Relaxed structures: amorphous SiO2/HfO2 with an oxide layer of 75% Ti and 25% Po

Each slab has the added oxide between SiO2 below and HfO2 above. Learned potentials melted, quenched and relaxed it. DFT then relaxed only its middle, for up to 12 steps.

A slab (Hf24O112Po2Si24Ti6), relaxed in r2SCAN:
168
Lattice="10.5 0 0 0 10.5 0 0 0 29" pbc="T T F"
O 6.88 1.986 5.212
O 9.453 3.037 5.202
O 0.9 5.006 5.306
O 8.8 5.603 5.427
O 7.811 8.13 5.447
O 8.746 0.333 5.585
O 3.539 5.602 5.604
O 6.226 5.941 5.706
Si 8.409 1.913 5.788
Si 9.922 4.499 5.822
O 1.839 7.519 5.816
O 4.389 0.881 5.865
O 4.967 3.49 5.911
Si 7.684 6.596 6.049
Si 5.539 1.998 6.135
Si 2.026 5.938 6.069
O 10.185 8.838 6.135
O 2.057 10.131 6.117
Si 4.941 5.082 6.222
Si 8.664 9.329 6.196
Si 1.22 8.806 6.559
Si 3.386 0.126 6.906
O 8.416 2.32 7.359
O 10.035 4.465 7.451
O 3.985 9.291 7.592
O 5.978 1.661 7.681
O 1.813 5.718 7.67
O 7.998 6.759 7.663
O 8.048 9.364 7.716
O 4.933 5.23 7.825
O 3.024 1.074 8.15
O 1.68 3.224 8.248
O 1.264 8.725 8.18
Si 0.859 4.606 8.365
O 5.887 7.891 8.374
Si 7.259 2.281 8.475
Si 7.469 8.053 8.515
Si 4.512 8.521 8.893
Si 2.808 2.388 9.021
O 6.777 3.744 9.044
Si 5.251 4.334 9.104
O 4.213 3.138 9.164
O 9.983 10.356 9.269
O 3.581 7.253 9.368
Si 0.718 9.329 9.574
O 7.97 1.539 9.701
O 0.423 4.861 9.886
O 7.797 8.043 10.074
O 4.719 9.355 10.313
Si 9.183 0.725 10.398
O 5.128 5.293 10.379
O 2.321 2.145 10.507
O 0.217 8.087 10.473
O 1.762 10.152 10.492
Si 3.878 6.322 10.685
O 2.587 5.472 11.127
Po 8.272 5.263 11.177
O 10.387 1.36 11.309
Si 1.524 1.033 11.353
Si 1.085 4.93 11.409
O 8.378 10.278 11.404
O 8.821 3.472 11.509
Si 7.8 8.807 11.521
O 4.428 7.24 11.851
Si 4.782 8.822 11.921
O 0.07 6.1 12.037
Si 10.485 7.744 12.055
O 0.909 3.669 12.331
O 8.887 7.944 12.336
O 6.396 8.872 12.272
O 7.194 5.668 12.709
O 2.107 0.988 12.822
O 0.875 8.543 13.07
O 3.905 9.415 13.106
Ti 9.797 2.926 13.326
O 8.319 1.815 13.636
O 9.231 4.391 14.016
O 2.8 6.82 14.178
Ti 2.201 2.004 14.407
Hf 2.41 8.691 14.449
O 0.442 2.114 14.644
O 2.833 3.689 14.582
O 6.073 0.89 14.785
Hf 7.542 5.284 14.782
Si 7.291 1.998 14.904
O 6.743 3.506 14.975
O 8.601 7.413 14.951
Po 7.973 9.349 15.04
O 5.778 6.269 15.137
Ti 2.414 5.38 15.244
O 3.114 0.806 15.518
O 0.708 5.674 15.584
O 6.167 8.884 15.766
Ti 4.877 10.471 15.918
O 1.098 8.498 16.029
O 3.78 8.783 16.054
O 8.171 1.484 16.172
Ti 4.966 7.195 16.355
O 8.548 5.417 16.508
Hf 10.045 7.089 16.458
O 3.472 5.972 16.672
O 9.066 9.441 16.706
O 5.44 0.335 17.516
Hf 9.494 0.942 17.54
O 0.884 0.185 17.721
O 0.104 2.635 17.804
O 2.332 3.849 17.77
O 6.041 6.873 17.842
O 1.044 6.809 17.963
O 6.572 3.873 18.061
Hf 1.92 8.896 18.115
Hf 7.63 5.508 18.304
O 9.008 7.242 18.281
Hf 2.09 1.798 18.371
Ti 2.509 5.44 18.474
O 3.444 7.637 18.703
O 3.104 10.39 18.863
O 3.974 2.201 19.08
O 8.857 1.531 19.291
Hf 5.011 0.296 19.524
O 9.173 4.943 19.49
O 4.007 5.194 19.495
Hf 5.35 3.561 19.558
Hf 9.964 3.087 19.672
Hf 10.4 6.824 19.661
Hf 5.061 7.1 19.655
O 0.963 8.579 19.864
O 1.272 5.345 20.03
O 5.876 8.932 19.974
O 6.244 1.8 20.128
O 1.224 2.067 20.085
O 6.454 5.5 20.108
O 5.133 0.086 21.739
O 10.382 0.084 21.735
O 5.132 3.584 21.739
O 10.381 3.579 21.731
O 5.132 7.084 21.738
O 10.38 7.082 21.731
O 2.413 0.083 21.93
O 7.662 0.088 21.933
O 2.412 3.585 21.926
O 7.661 3.586 21.933
O 2.411 7.083 21.931
O 7.661 7.087 21.938
Hf 1.297 1.833 22.212
Hf 6.547 1.837 22.222
Hf 1.299 5.332 22.213
Hf 6.549 5.336 22.223
Hf 1.299 8.834 22.215
Hf 6.55 8.838 22.221
Hf 3.885 0.083 23.322
Hf 9.136 0.086 23.322
Hf 3.883 3.583 23.322
Hf 9.137 3.584 23.32
Hf 3.885 7.083 23.323
Hf 9.139 7.084 23.323
O 2.74 1.836 23.738
O 5.183 1.834 23.699
O 7.991 1.837 23.747
O 10.435 1.835 23.691
O 2.74 5.333 23.744
O 5.183 5.335 23.697
O 7.993 5.335 23.749
O 10.435 5.332 23.688
O 2.741 8.835 23.744
O 5.183 8.833 23.695
O 7.993 8.84 23.748
O 10.435 8.829 23.691

A slab (Hf24O112Po2Si24Ti6), relaxed in r2SCAN:
168
Lattice="10.5 0 0 0 10.5 0 0 0 29" pbc="T T F"
O 8.882 0.385 5.07
O 0.942 1.291 5.163
O 3.593 0.827 5.297
O 0.524 9.231 5.292
O 6.196 0.616 5.382
O 0.556 6.672 5.524
Si 10.387 0.167 5.65
O 2.601 3.229 5.805
Si 7.65 1.052 5.915
Si 2.325 1.642 5.906
O 7.774 2.646 5.863
O 9.667 4.363 6.021
O 2.803 8.039 6.029
Si 1.197 8.036 6.145
O 5.389 7.23 6.212
Si 4.857 0.524 6.28
O 7.023 5.058 6.286
Si 8.195 3.984 6.642
O 4.294 5.002 6.617
Si 0.125 5.529 6.59
Si 5.708 5.776 6.873
Si 4.173 8.086 6.889
Si 2.924 4.26 7.02
O 4.696 9.592 6.982
O 10.269 0.291 7.26
O 1.544 5.079 7.25
O 7.701 0.554 7.468
O 2.305 1.253 7.509
O 4.858 1.587 7.538
O 9.619 6.216 7.684
O 0.794 8.129 7.742
O 8.339 3.732 8.239
O 8.791 8.791 8.164
Si 8.999 10.402 8.17
Si 3.509 1.893 8.416
O 3.242 3.494 8.425
O 3.883 7.493 8.383
Si 9.894 7.629 8.421
O 5.988 5.991 8.461
Si 4.918 6.75 9.419
O 9.076 0.377 9.697
Si 8.639 3.608 9.822
O 3.544 1.524 9.954
O 10.024 2.726 10.048
O 10.143 7.347 9.98
O 4.197 5.646 10.349
O 8.766 5.122 10.393
O 5.632 7.743 10.473
O 5.551 10.498 10.72
Si 9.917 1.249 10.77
O 7.502 2.877 10.755
Si 9.901 6.102 10.97
O 0.7 0.307 11.073
Si 4.125 0.623 11.133
O 0.682 5.16 11.241
O 3.119 9.869 11.312
O 7.964 8.839 11.615
Ti 6.163 9.047 11.603
Si 4.145 5.563 11.957
Si 1.665 9.933 12.019
O 9.19 1.564 12.191
Si 7.727 2.305 12.298
O 3.065 4.436 12.34
O 9.55 6.773 12.404
O 1.335 8.377 12.375
O 3.607 7.007 12.505
O 4.151 1.433 12.564
O 6.758 1.081 12.749
Ti 1.333 4.394 12.727
O 5.471 5.089 12.713
O 1.476 2.57 12.804
Si 8.528 7.945 12.849
Si 2.314 7.483 13.327
O 7.606 3.533 13.365
O 5.563 9.136 13.395
O 1.807 0.113 13.47
O 7.321 7.118 13.51
O 1.481 6.143 13.786
Ti 2.806 1.966 13.861
O 9.148 8.965 13.949
Ti 5.598 0.567 14.108
O 0.224 4.14 14.394
Hf 6.058 4.294 14.398
O 2.678 8.253 14.714
O 3.858 0.55 14.936
O 5.995 2.244 14.917
O 3.646 3.467 14.863
Hf 6.168 7.759 14.983
O 4.712 6.394 15.139
O 8.792 1.401 15.285
O 1.515 1.663 15.354
Po 10.464 5.968 15.389
O 6.688 10.33 15.45
Ti 8.899 9.909 15.521
Hf 2.101 10.094 15.476
O 7.118 5.522 15.705
Hf 10.324 2.557 15.761
O 0.106 9.867 16.03
O 7.81 8.286 16.289
Si 3.785 3.6 16.503
Hf 7.022 1.758 16.606
O 1.321 6.743 16.596
O 5.082 8.517 16.646
Hf 3.548 7.115 16.675
O 5.413 3.749 16.757
O 10.16 4.443 16.809
O 3.067 4.97 17.087
O 3.173 2.297 17.209
O 2.607 9.102 17.161
O 8.358 0.055 17.368
O 7.873 3.355 17.434
Ti 6.651 5.076 17.448
O 10.235 1.989 17.673
Hf 6.586 9.393 17.66
O 5.437 6.257 17.803
O 5.975 0.728 17.903
Po 9.415 7.203 18.711
Hf 9.558 3.706 18.773
Hf 9.688 0.343 18.877
O 3.059 7.164 18.867
O 0.16 8.803 18.983
Hf 2.59 1.971 19.054
Hf 2.275 5.199 19.058
O 7.961 5.372 19.057
Hf 2.24 9.165 19.096
O 3.658 0.14 19.234
O 1.175 0.487 19.244
O 0.256 5.723 19.175
O 7.852 8.774 19.222
O 1.146 3.441 19.252
O 3.722 3.736 19.307
O 8.547 1.937 19.523
O 5.577 8.902 20.368
O 5.664 1.929 20.466
O 5.601 5.437 20.527
O 9.069 7.165 20.825
O 9.118 3.879 20.887
O 9.121 10.479 20.889
Hf 4.689 0.192 20.999
O 3.086 5.547 20.982
Hf 4.636 7.162 21.011
O 3.118 8.819 21.003
O 3.226 1.917 21.06
Hf 4.716 3.657 21.055
Hf 7.573 1.919 21.281
Hf 7.572 5.423 21.28
Hf 7.573 8.92 21.284
O 6.683 0.17 21.906
O 0.658 1.91 21.937
O 6.684 3.671 21.899
O 0.657 5.416 21.94
O 6.682 7.17 21.907
O 0.656 8.914 21.949
Hf 10.096 3.669 22.64
Hf 10.095 7.168 22.649
Hf 10.094 0.168 22.653
O 3.735 0.166 22.826
O 3.737 3.67 22.825
O 3.739 7.168 22.837
Hf 2.408 1.915 22.873
Hf 2.409 5.417 22.875
Hf 2.409 8.914 22.879
O 8.88 1.918 23
O 8.878 5.412 22.996
O 8.878 8.914 23.006
O 1.369 0.168 23.722
O 1.369 3.663 23.713
O 1.368 7.163 23.721

A slab (Hf24O112Po2Si24Ti6), relaxed in r2SCAN:
168
Lattice="10.5 0 0 0 10.5 0 0 0 29" pbc="T T F"
O 8.595 2.858 5.141
O 0.786 3.398 5.317
O 10.207 0.818 5.405
O 5.875 2.416 5.462
O 2.65 5.409 5.479
O 3.262 2.797 5.615
Si 10.053 2.413 5.743
O 3.583 8.041 5.689
O 1.741 9.798 5.681
O 4.184 0.282 5.901
Si 7.246 3.088 6.042
Si 2.167 3.931 6.02
Si 4.482 1.883 6.146
O 9.866 8.601 6.099
Si 0.245 10.005 6.215
O 7.181 4.684 6.324
O 5.073 6.066 6.253
Si 3.532 6.531 6.293
O 7.477 7.368 6.29
Si 3.209 9.513 6.276
Si 6.567 6.095 6.827
Si 8.673 8.107 7.123
O 10.048 2.59 7.353
O 7.49 2.323 7.451
O 4.572 2.184 7.735
O 2.063 4.099 7.654
O 2.935 6.519 7.813
O 0.291 10.341 7.805
O 3.147 9.309 7.879
O 8.343 9.506 7.918
Si 8.811 2.454 8.373
O 6.499 6.269 8.448
O 8.938 7.068 8.392
Si 2.335 5.307 8.725
Si 9.527 10.202 8.815
O 5.932 0.115 8.899
Si 4.927 1.436 9.162
O 8.994 1.148 9.29
O 8.796 3.76 9.318
Si 7.645 6.85 9.396
O 0.963 5.743 9.464
Si 3.269 9.583 9.451
O 3.539 0.668 9.686
O 3.411 4.968 9.924
O 7.123 8.257 9.978
O 4.533 8.717 10.011
Si 5.996 9.421 10.001
O 1.973 9.015 10.222
O 9.889 9.447 10.162
O 5.533 2.398 10.273
O 7.869 5.824 10.625
Si 8.575 4.337 10.801
Si 0.642 5.883 11.041
Si 0.617 8.953 11.061
O 0.144 7.407 11.384
O 6.267 10.171 11.405
O 9.995 4.824 11.473
Si 3.428 5.128 11.555
O 7.821 3.301 11.755
O 1.954 5.69 11.923
O 4.535 6.141 12.195
O 3.532 3.66 12.276
O 0.718 9.766 12.434
Po 6.118 2.374 12.501
O 1.993 1.555 12.905
O 8.184 9.057 12.918
Si 6.657 9.655 12.898
Po 8.734 7.143 13.262
O 3.039 7.97 13.343
O 5.676 8.393 13.259
Si 4.499 7.248 13.446
Si 2.637 2.942 13.489
Si 1.002 0.446 13.558
O 6.63 0.603 13.646
O 1.427 3.894 13.959
O 6.58 3.567 14.088
O 10.164 0.991 14.233
O 10.472 7.425 14.266
Ti 1.697 8.294 14.533
O 3.729 2.614 14.629
O 1.752 10.109 14.75
O 4.651 6.512 14.872
O 9.271 3.807 14.987
O 7.898 7.083 15.005
Ti 0.466 3.98 15.525
Ti 7.529 3.496 15.657
O 2.332 7.605 15.99
O 9.733 9.239 16.148
Hf 9.873 0.742 16.221
O 2.68 4.609 16.322
O 0.8 2.369 16.402
Ti 4.09 3.154 16.407
O 0.141 5.643 16.429
Hf 9.339 7.379 16.447
O 7.33 5.031 16.548
O 8.278 1.915 16.606
O 5.877 2.587 16.567
Hf 3.733 6.281 16.659
O 3.378 2.142 17.651
O 4.738 4.591 17.742
O 7.668 7.533 17.727
O 5.166 7.25 18.028
O 0.22 0.538 18.101
O 8.034 10.337 18.097
Hf 6.844 1.635 18.19
O 5.552 10.489 18.227
O 10.277 3.749 18.343
Hf 6.614 5.603 18.332
O 10.245 7.243 18.298
Hf 0.94 5.529 18.388
O 2.671 6.563 18.476
Hf 1.334 2.252 18.57
Ti 6.82 8.978 18.63
O 7.155 3.66 18.762
O 2.227 4.077 19.173
Hf 4.11 3.607 19.615
O 2.995 9.121 19.555
Hf 9.479 0.087 19.676
Hf 4.095 0.225 19.706
O 8.139 5.741 19.716
Hf 3.992 7.45 19.716
O 8.179 1.726 19.778
Hf 8.927 3.667 19.795
O 2.798 1.715 19.949
Ti 9.33 7.333 19.901
O 5.394 1.998 19.98
O 8.079 8.799 19.998
O 5.16 5.432 20.114
O 0.114 1.948 20.217
O 0.125 5.634 20.224
O 5.512 8.878 20.159
O 0.039 8.896 20.253
O 4.223 0.2 21.823
O 9.473 0.206 21.817
O 4.219 3.704 21.82
O 9.468 3.706 21.818
O 4.221 7.204 21.823
O 9.471 7.197 21.82
O 1.498 0.199 22.019
O 6.75 0.2 22.009
O 1.496 3.7 22.023
O 6.746 3.7 22.011
O 1.498 7.194 22.021
O 6.748 7.201 22.011
Hf 0.384 1.949 22.304
Hf 5.632 1.949 22.301
Hf 0.382 5.447 22.31
Hf 5.632 5.45 22.3
Hf 0.385 8.947 22.304
Hf 5.632 8.951 22.305
Hf 2.969 0.198 23.408
Hf 8.22 0.2 23.4
Hf 2.97 3.698 23.409
Hf 8.216 3.699 23.402
Hf 2.97 7.197 23.41
Hf 8.217 7.199 23.402
O 1.821 1.948 23.835
O 4.263 1.949 23.774
O 7.069 1.95 23.828
O 9.511 1.952 23.773
O 1.823 5.447 23.841
O 9.511 5.449 23.782
O 4.266 5.45 23.777
O 7.07 5.45 23.826
O 1.821 8.946 23.833
O 4.263 8.952 23.78
O 7.071 8.95 23.828
O 9.511 8.953 23.77

A slab (Hf24O112Po2Si24Ti6), relaxed in r2SCAN:
168
Lattice="10.5 0 0 0 10.5 0 0 0 29" pbc="T T F"
O 2.804 2.815 5.184
O 8.186 3.61 5.166
O 5.684 2.677 5.332
O 4.209 0.537 5.395
O 9.304 6.249 5.422
O 7.726 0.898 5.55
O 0.268 4.088 5.505
O 0.856 7.983 5.607
Si 4.201 2.12 5.757
Si 7.235 2.443 5.84
Si 9.264 4.665 5.839
O 8.827 8.846 5.848
O 6.186 9.282 5.828
O 3.549 8.567 5.915
Si 1.425 3.113 6.076
Si 9.853 7.605 6.158
Si 4.667 9.713 6.216
Si 7.643 9.903 6.241
O 0.707 1.694 6.47
Si 2.077 8.446 6.591
O 1.689 9.894 7.195
O 4.124 2.274 7.363
O 8.797 4.752 7.393
O 7.365 2.613 7.462
O 1.978 3.761 7.461
Si 0.971 0.713 7.753
O 2.145 7.383 7.823
O 10.065 7.369 7.785
O 4.688 10.034 7.805
O 7.71 10.076 7.852
Si 2.926 2.761 8.33
Si 7.881 3.848 8.38
O 10.11 0.345 8.515
O 1.993 1.491 8.76
Si 0.854 7.152 8.788
O 6.688 4.721 8.992
Si 8.659 10.4 9.147
O 9.003 3.358 9.424
Si 4.725 9.649 9.424
O 3.636 3.616 9.457
O 0.941 5.811 9.693
O 0.845 8.429 9.807
O 5.971 8.699 9.876
O 3.403 8.887 9.993
O 8.546 9.003 10.005
O 8.157 1.094 10.194
O 4.81 0.539 10.31
Si 6.67 5.078 10.58
O 7.359 6.555 10.735
Si 7.298 8.211 10.706
Si 8.499 2.607 10.759
Si 2.063 8.561 10.858
Si 3.942 4.074 10.953
O 5.124 5.176 11.051
O 7.315 3.691 11.24
Si 1.4 5.686 11.269
O 2.574 4.626 11.559
O 4.396 2.767 11.742
O 2.033 7.131 11.652
Si 4.8 1.224 11.767
O 9.665 2.62 11.872
O 1.806 9.712 11.962
O 0.158 5.128 12.138
O 7.308 8.665 12.26
O 6.232 1.121 12.553
O 3.753 0.653 12.903
Si 10.075 3.82 12.913
Si 2.747 9.915 13.269
O 3.709 8.646 13.459
O 8.661 4.296 13.564
Si 7.31 8.385 13.855
O 0.547 3.25 14.054
O 6.122 7.319 14.182
O 5.793 3.517 14.285
O 3.622 5.89 14.527
Po 5.877 1.217 14.57
O 8.61 7.745 14.556
O 6.977 9.866 14.605
O 1.955 10.174 14.639
Ti 4.41 7.523 14.71
Ti 7.577 3.888 14.898
O 7.718 1.964 15.118
O 9.702 10.463 15.134
Ti 4.338 4.389 15.198
O 3.051 3.177 15.541
Ti 1.227 3.189 15.778
O 8.091 5.126 16.023
Ti 0.69 10.135 15.959
O 4.465 8.283 16.306
Hf 8.139 0.034 16.391
O 0.713 1.519 16.518
O 0.577 4.651 16.507
Hf 8.655 7.034 16.466
O 5.325 4.839 16.552
O 0.054 8.427 16.596
O 7.644 8.697 16.929
O 6.373 0.81 17.008
O 9.27 0.111 18.088
O 7.082 6.477 18.063
Po 5.567 8.329 18.177
O 1.468 10.092 18.173
O 4.468 2.996 18.342
O 1.731 3.119 18.309
O 1.703 6.576 18.343
O 9.652 6.609 18.261
O 6.904 3.103 18.362
O 9.699 3.127 18.432
O 4.485 6.541 18.436
O 4.496 10.36 18.409
Hf 0.512 1.47 18.628
Ti 5.636 1.542 18.638
Hf 0.559 4.817 18.595
Hf 5.758 4.806 18.564
Hf 0.607 8.229 18.586
O 7.13 1.166 19.828
Hf 8.309 3.114 19.831
Hf 8.3 6.616 19.827
O 7.296 8.469 19.815
Hf 3.126 10.139 19.849
Hf 3.128 3.103 19.866
Hf 3.105 6.597 19.884
Hf 8.407 10.129 19.929
O 1.975 1.336 20.064
O 1.987 4.842 20.112
O 7.218 4.916 20.085
O 2.038 8.398 20.051
O 9.815 8.445 20.201
O 9.735 1.346 20.33
O 4.529 1.44 20.334
O 4.517 4.802 20.278
O 9.742 4.94 20.269
O 4.509 8.404 20.257
O 3.376 3.131 21.961
O 8.627 3.139 21.964
O 3.381 6.637 21.96
O 8.629 6.636 21.965
O 3.379 10.143 21.964
O 8.63 10.136 21.965
O 0.654 3.137 22.16
O 5.905 3.135 22.158
O 0.657 6.635 22.154
O 5.907 6.637 22.161
O 0.656 10.136 22.162
O 5.909 10.137 22.155
Hf 4.79 1.385 22.448
Hf 10.042 1.386 22.448
Hf 4.794 4.886 22.444
Hf 10.041 4.886 22.448
Hf 4.795 8.388 22.446
Hf 10.043 8.385 22.448
Hf 2.128 3.135 23.547
Hf 7.375 3.135 23.548
Hf 2.129 6.634 23.543
Hf 2.129 10.136 23.549
Hf 7.378 10.136 23.548
Hf 7.379 6.635 23.551
O 3.421 1.387 23.924
O 8.67 1.388 23.919
O 3.423 4.885 23.914
O 8.672 4.888 23.923
O 3.423 8.388 23.916
O 8.673 8.386 23.921
O 0.98 1.387 23.976
O 6.229 1.385 23.974
O 0.982 4.888 23.973
O 6.23 4.886 23.973
O 0.982 8.383 23.974
O 6.231 8.389 23.976

A slab (Hf24O112Po2Si24Ti6), relaxed in r2SCAN:
168
Lattice="10.5 0 0 0 10.5 0 0 0 29" pbc="T T F"
O 7.322 1.73 5.25
O 6.641 9.567 5.33
O 9.236 10.458 5.359
O 7.495 7.1 5.516
O 0.609 8.67 5.475
O 7.77 4.581 5.568
O 1.306 0.767 5.718
Si 7.697 0.242 5.802
O 10.034 6.24 5.781
O 4.83 7.526 5.917
O 2.22 6.694 5.975
Si 0.179 10.134 6.013
Si 6.352 8.117 6.062
O 3.028 2.708 6.189
Si 7.357 3.101 6.156
Si 8.454 5.959 6.158
O 4.219 4.967 6.278
Si 0.727 7.261 6.276
Si 3.73 6.478 6.542
O 5.844 3.1 6.774
Si 1.938 1.7 6.89
Si 4.263 3.494 6.945
O 8.655 2.882 7.085
O 7.672 0.173 7.436
O 6.643 8.289 7.644
O 0.143 10.117 7.643
O 0.671 2.4 7.691
O 8.443 6.073 7.791
O 0.541 7.594 7.876
O 2.887 0.908 7.977
O 3.634 6.554 8.139
Si 9.725 2.888 8.272
Si 7.491 9.409 8.445
O 3.903 3.24 8.537
Si 0.024 8.908 8.724
O 8.914 8.75 8.843
O 10.012 4.357 8.907
Si 4.062 1.685 8.995
O 5.711 1.579 9.12
Si 8.819 5.45 9.234
O 8.768 1.929 9.292
Si 4.013 6.835 9.656
Si 7.234 1.355 9.822
O 7.133 10.2 9.831
O 7.478 4.776 9.918
O 4.896 8.117 10.043
O 4.927 5.561 10.084
O 0.772 8.948 10.141
O 9.354 6.526 10.307
O 3.424 1.383 10.446
O 2.579 6.94 10.413
Si 6.317 5.428 10.879
Si 1.832 8.179 11.147
O 7.255 2.009 11.304
O 6.932 6.923 11.293
O 2.988 9.338 11.315
Po 0.981 2.248 11.566
Si 3.424 0.363 11.73
Si 8.579 7.068 11.654
Hf 5.144 8.547 11.997
O 9.748 1.335 12.062
O 8.892 8.574 12.051
O 4.904 0.023 12.223
O 5.942 4.719 12.245
O 2.194 0.967 12.614
Si 8.251 1.809 12.59
O 1.337 7.664 12.573
O 1.196 3.673 12.794
O 8.88 6.007 12.831
O 4.759 2.67 13.311
O 7.664 0.626 13.444
O 3.981 7.727 13.36
O 8.541 3.086 13.524
Si 4.937 4.283 13.456
O 3.45 4.957 13.483
O 6.555 8.564 13.471
Hf 8.516 9.355 13.862
Ti 2.348 7.051 14.107
O 0.58 5.793 14.318
Si 9.503 6.188 14.339
Hf 1.947 4.111 14.749
O 10.057 10.257 14.746
O 5.78 4.55 14.843
O 9.251 7.701 14.808
O 1.939 8.407 15.142
Ti 5.662 8.845 15.081
O 4.613 10.378 15.104
Po 5.233 1.817 15.19
O 0.312 3.069 15.333
Ti 9.022 3.337 15.32
O 8.597 5.216 15.363
O 3.192 2.559 15.486
O 2.528 5.817 15.745
O 7.288 9.517 15.743
O 5.404 7.317 15.895
Ti 0.639 9.488 15.915
O 7.942 2.171 16.22
Hf 6.462 5.599 16.429
O 1.4 0.418 16.597
O 4.827 1.871 17.336
O 10.155 8.498 17.297
Hf 2.688 1.789 17.383
O 4.773 5.066 17.384
Hf 8.181 9.268 17.524
O 7.47 7.234 17.571
O 9.603 3.698 17.669
O 2.075 3.77 17.74
O 7.005 4.06 17.702
Hf 2.854 5.72 17.834
O 9.1 0.57 17.909
O 3.464 10.435 17.916
Ti 8.124 2.548 18.06
O 2.452 7.76 18.089
Si 2.768 9.207 18.741
O 6.595 9.527 18.745
O 1.206 1.734 18.934
O 0.994 5.724 18.921
Hf 5.223 0.561 19.117
Hf 0.439 3.729 19.073
Hf 5.35 3.951 19.099
Hf 0.148 7.562 19.131
O 6.679 2.049 19.209
Ti 10.35 0.536 19.301
O 1.263 9.509 19.351
Hf 7.132 7.232 19.545
O 4.017 2.242 19.638
O 3.773 5.374 19.618
O 9.032 6.334 19.621
O 9.166 9.091 19.63
O 9.381 2.225 19.7
O 6.425 5.547 19.707
O 4.023 9.202 19.763
O 0.005 0.479 21.304
O 5.254 0.479 21.293
O 0.003 3.977 21.3
O 5.252 3.982 21.293
O 0.005 7.483 21.299
O 5.253 7.479 21.291
O 2.726 0.483 21.486
O 7.979 0.48 21.493
O 2.722 3.98 21.485
O 7.977 3.981 21.493
O 2.727 7.481 21.493
O 7.975 7.483 21.488
Hf 3.842 2.232 21.773
Hf 9.094 2.231 21.785
Hf 3.84 5.73 21.775
Hf 9.09 5.733 21.779
Hf 3.843 9.232 21.773
Hf 9.095 9.23 21.784
Hf 1.261 0.48 22.884
Hf 6.506 0.479 22.879
Hf 1.256 3.979 22.883
Hf 6.503 3.98 22.88
Hf 1.256 7.48 22.884
Hf 6.503 7.48 22.878
O 5.21 2.233 23.246
O 5.21 9.231 23.247
O 2.406 2.231 23.302
O 7.651 2.23 23.306
O 10.462 2.232 23.261
O 2.401 5.726 23.303
O 5.206 5.731 23.25
O 7.649 5.733 23.302
O 10.458 5.734 23.251
O 2.407 9.233 23.302
O 7.652 9.228 23.306
O 10.464 9.229 23.259
